Relaxed surfaces of Ca2CoNi2As3 (Immm)

Miller indices refer to the conventional cell with roughly a = 4.0 Å, b = 4.0 Å, c = 34.6 Å. A slab's termination, or an adsorbate's site, needn't be the most stable one. Unless it was free, the lattice is the bulk crystal's, which may come from another functional.

A (001) slab (12 As, 8 Ca, 4 Co and 8 Ni atoms, net moment 2.6 μB), relaxed in r2SCAN with the first 25 atoms held:
32
Lattice="3.9988 0 0 0 4.0068 0 0 0 47.9572" pbc="T T F"
Ca 0 2.003 11.193
As 1.999 0 12.518
Ni 1.999 2.003 13.536
Ca 0 0 14.798
As 1.999 2.003 15.829
Ni 1.999 0 17.244
Ni 0 2.003 17.244
As 1.999 2.003 18.66
Ca 0 0 19.69
Ni 1.999 2.003 20.952
As 1.999 0 21.97
Ca 0 2.003 23.295
As 1.999 0 24.662
Co 0 0 25.846
Co 1.999 2.003 25.795
As 0 2.003 26.978
Ca 1.999 0 28.346
As 0 2.003 29.671
Ni 0 0 30.689
Ca 1.999 2.003 31.95
As 0 0 32.981
Ni 1.999 0 34.397
Ni 0 2.003 34.397
As 0 0 35.812
Ca 1.999 2.003 36.843
As 0 2.003 7.546
Co 0 0 8.668
Co 1.999 2.003 8.69
As 1.999 0 9.812
Ni 0 0 38.089
As 0 2.003 39.298
Ca 1.999 0 40.147

A (001) slab with O added as an adsorbate (24 As, 16 Ca, 8 Co, 16 Ni and 1 O atoms, net moment 5.8 μB), relaxed in r2SCAN with the first 58 atoms held:
65
Lattice="3.9988 4.0068 0 -3.9988 4.0068 0 0 0 47.9572" pbc="T T F"
As 0 2.003 6.296
As 0 6.01 6.296
Co 0 0 7.418
Co -1.999 2.003 7.44
Co 1.999 2.003 7.44
Co 0 4.007 7.418
As -1.999 4.007 8.562
As 1.999 4.007 8.562
Ca 0 2.003 9.943
Ca 0 6.01 9.943
As -1.999 4.007 11.268
As 1.999 4.007 11.268
Ni -1.999 2.003 12.286
Ni 1.999 2.003 12.286
Ca 0 0 13.548
Ca 0 4.007 13.548
As -1.999 2.003 14.579
As 1.999 2.003 14.579
Ni 0 2.003 15.994
Ni -1.999 4.007 15.994
Ni 1.999 4.007 15.994
Ni 0 6.01 15.994
As -1.999 2.003 17.41
As 1.999 2.003 17.41
Ca 0 0 18.44
Ca 0 4.007 18.44
Ni -1.999 2.003 19.702
Ni 1.999 2.003 19.702
As -1.999 4.007 20.72
As 1.999 4.007 20.72
Ca 0 2.003 22.045
Ca 0 6.01 22.045
As -1.999 4.007 23.412
As 1.999 4.007 23.412
Co -1.999 2.003 24.545
Co 1.999 2.003 24.545
Co 0 0 24.596
Co 0 4.007 24.596
As 0 2.003 25.728
As 0 6.01 25.728
Ca -1.999 4.007 27.096
Ca 1.999 4.007 27.096
As 0 2.003 28.421
As 0 6.01 28.421
Ni 0 0 29.439
Ni 0 4.007 29.439
Ca -1.999 2.003 30.7
Ca 1.999 2.003 30.7
As 0 0 31.731
As 0 4.007 31.731
Ni 0 2.003 33.147
Ni -1.999 4.007 33.147
Ni 1.999 4.007 33.147
Ni 0 6.01 33.147
As 0 0 34.562
As 0 4.007 34.562
Ca -1.999 2.003 35.593
Ca 1.999 2.003 35.593
Ni -0.069 3.993 36.868
Ni 3.929 4.02 36.868
As 0.063 2.003 37.928
As -0.12 6.01 38.038
Ca -1.996 3.843 39.021
Ca 2.003 4.171 39.021
O -0.906 2.003 39.615

A (001) slab with O2H added as an adsorbate (24 As, 16 Ca, 8 Co, 1 H, 16 Ni and 2 O atoms, net moment 5.7 μB), relaxed in r2SCAN with the first 58 atoms held:
67
Lattice="3.9988 4.0068 0 -3.9988 4.0068 0 0 0 47.9572" pbc="T T F"
As 0 2.003 6.296
As 0 6.01 6.296
Co 0 0 7.418
Co -1.999 2.003 7.44
Co 1.999 2.003 7.44
Co 0 4.007 7.418
As -1.999 4.007 8.562
As 1.999 4.007 8.562
Ca 0 2.003 9.943
Ca 0 6.01 9.943
As -1.999 4.007 11.268
As 1.999 4.007 11.268
Ni -1.999 2.003 12.286
Ni 1.999 2.003 12.286
Ca 0 0 13.548
Ca 0 4.007 13.548
As -1.999 2.003 14.579
As 1.999 2.003 14.579
Ni 0 2.003 15.994
Ni -1.999 4.007 15.994
Ni 1.999 4.007 15.994
Ni 0 6.01 15.994
As -1.999 2.003 17.41
As 1.999 2.003 17.41
Ca 0 0 18.44
Ca 0 4.007 18.44
Ni -1.999 2.003 19.702
Ni 1.999 2.003 19.702
As -1.999 4.007 20.72
As 1.999 4.007 20.72
Ca 0 2.003 22.045
Ca 0 6.01 22.045
As -1.999 4.007 23.412
As 1.999 4.007 23.412
Co -1.999 2.003 24.545
Co 1.999 2.003 24.545
Co 0 0 24.596
Co 0 4.007 24.596
As 0 2.003 25.728
As 0 6.01 25.728
Ca -1.999 4.007 27.096
Ca 1.999 4.007 27.096
As 0 2.003 28.421
As 0 6.01 28.421
Ni 0 0 29.439
Ni 0 4.007 29.439
Ca -1.999 2.003 30.7
Ca 1.999 2.003 30.7
As 0 0 31.731
As 0 4.007 31.731
Ni 0 2.003 33.147
Ni -1.999 4.007 33.147
Ni 1.999 4.007 33.147
Ni 0 6.01 33.147
As 0 0 34.562
As 0 4.007 34.562
Ca -1.999 2.003 35.593
Ca 1.999 2.003 35.593
Ni 0.002 0.004 36.854
Ni 0.006 4.007 36.853
As -0.116 2.002 37.92
As 0.111 6.013 37.916
Ca 1.992 3.772 39.077
Ca -1.979 4.195 39.097
O 1.722 1.931 40.512
O -1.069 5.288 41.14
H -1.434 5.073 42.007

A (001) slab with H added as an adsorbate (24 As, 16 Ca, 8 Co, 1 H and 16 Ni atoms, net moment 5.8 μB), relaxed in r2SCAN with the first 58 atoms held:
65
Lattice="3.9988 4.0068 0 -3.9988 4.0068 0 0 0 47.9572" pbc="T T F"
As 0 2.003 6.296
As 0 6.01 6.296
Co 0 0 7.418
Co -1.999 2.003 7.44
Co 1.999 2.003 7.44
Co 0 4.007 7.418
As -1.999 4.007 8.562
As 1.999 4.007 8.562
Ca 0 2.003 9.943
Ca 0 6.01 9.943
As -1.999 4.007 11.268
As 1.999 4.007 11.268
Ni -1.999 2.003 12.286
Ni 1.999 2.003 12.286
Ca 0 0 13.548
Ca 0 4.007 13.548
As -1.999 2.003 14.579
As 1.999 2.003 14.579
Ni 0 2.003 15.994
Ni -1.999 4.007 15.994
Ni 1.999 4.007 15.994
Ni 0 6.01 15.994
As -1.999 2.003 17.41
As 1.999 2.003 17.41
Ca 0 0 18.44
Ca 0 4.007 18.44
Ni -1.999 2.003 19.702
Ni 1.999 2.003 19.702
As -1.999 4.007 20.72
As 1.999 4.007 20.72
Ca 0 2.003 22.045
Ca 0 6.01 22.045
As -1.999 4.007 23.412
As 1.999 4.007 23.412
Co -1.999 2.003 24.545
Co 1.999 2.003 24.545
Co 0 0 24.596
Co 0 4.007 24.596
As 0 2.003 25.728
As 0 6.01 25.728
Ca -1.999 4.007 27.096
Ca 1.999 4.007 27.096
As 0 2.003 28.421
As 0 6.01 28.421
Ni 0 0 29.439
Ni 0 4.007 29.439
Ca -1.999 2.003 30.7
Ca 1.999 2.003 30.7
As 0 0 31.731
As 0 4.007 31.731
Ni 0 2.003 33.147
Ni -1.999 4.007 33.147
Ni 1.999 4.007 33.147
Ni 0 6.01 33.147
As 0 0 34.562
As 0 4.007 34.562
Ca -1.999 2.003 35.593
Ca 1.999 2.003 35.593
Ni 0 0 36.854
Ni 0 4.007 36.854
As 0.107 2.003 37.917
As -0.107 6.01 37.917
Ca -1.999 3.778 39.069
Ca 1.999 4.236 39.069
H -1.999 2.003 40.469
